Relaxed point defects in Bi4IrRh3S4 (R3)

Each is one defect in a periodic cell, named by the atoms that it adds and removes. Nearby atoms may have rearranged, and its site needn't be the most stable one. Unless it was free, the lattice is the bulk crystal's, which may come from another functional.

One S vacancy (Bi28Ir7Rh21S27), relaxed in r2SCAN:
83
Lattice="0 0 -10.7276 13.1091 -2.5229 17.8793 -8.7394 -10.0914 17.8793" pbc="T T T"
Ir 0 0 -10.511
Bi 0 0 -6.232
Bi 3.211 -0.628 -4.886
Rh 0.238 -2.52 -3.673
S -3.353 -4.419 -2.21
S 2.217 -2.47 -2.216
Bi -1.041 -1.905 -1.379
Rh -2.184 -3.979 -0.073
Bi 4.358 -2.519 0.425
S -3.226 -5.723 1.36
S 1.015 -1.876 1.399
Bi -1.124 -3.125 2.257
S 4.36 -2.521 3.067
Rh -4.186 -4.926 3.5
Rh 2.159 -1.48 3.543
Ir 0.002 -5.05 3.791
S -2.157 -4.965 4.933
S 1.144 -3.253 4.945
Bi 3.321 -4.453 5.814
Bi 6.565 -2.491 5.819
S -4.374 -7.579 6.649
Rh -2.372 -6.189 7.065
Rh 8.932 -2.419 7.086
Ir 4.37 -2.525 7.378
Bi 0.005 -5.096 7.587
S 5.392 -4.428 8.517
S 10.977 -2.463 8.551
Bi -5.471 -9.503 9.409
Bi -2.18 -7.535 9.382
Bi 3.245 -5.684 9.395
Bi 7.671 -1.924 9.393
S -0.007 -5.036 10.225
S 8.746 -5.038 10.219
Rh 0.196 -7.465 10.641
Rh 6.537 -4 10.655
Rh 1.999 -3.67 10.662
Rh 10.748 -3.653 10.694
Ir -4.367 -7.565 10.942
S -3.361 -9.477 12.085
S 2.22 -7.501 12.094
S 5.508 -5.731 12.093
S 9.72 -1.887 12.097
Bi -1.066 -6.959 12.958
Bi 2.201 -5.009 12.969
Bi 10.96 -4.99 12.993
Bi 7.593 -3.173 12.966
Rh -2.193 -9.051 14.217
Rh 2.016 -8.734 14.23
Rh -6.676 -8.625 14.206
Rh 4.566 -4.953 14.23
Ir 8.737 -5.045 14.529
Bi 4.372 -7.58 14.729
Bi -4.328 -7.539 14.739
S -3.236 -10.786 15.67
S 1.026 -6.959 15.664
S 6.578 -4.979 15.669
S 9.862 -3.207 15.663
Bi -6.569 -10.04 16.501
Bi -1.124 -8.212 16.534
S 4.373 -7.578 17.371
Rh -4.202 -9.993 17.806
Rh 2.197 -6.527 17.804
Rh 6.376 -6.184 17.806
Ir -0.005 -10.091 18.094
Bi 8.749 -5.038 18.305
S -2.17 -10.023 19.239
S 1.148 -8.264 19.237
Bi 3.308 -9.519 20.145
Bi 6.565 -7.512 20.117
Rh 2.068 -11.561 21.358
Rh -2.381 -11.254 21.38
Ir 4.372 -7.567 21.681
Bi -0.046 -10.07 21.89
S 5.4 -9.46 22.815
Bi 3.24 -10.76 23.652
Bi 7.67 -6.962 23.699
S 0.012 -10.09 24.528
Rh 6.548 -9.048 24.965
S 5.487 -10.797 26.43
Bi 2.226 -10.078 27.288
Bi 7.607 -8.204 27.272
Rh 4.572 -10.004 28.574
S 6.615 -9.997 29.976
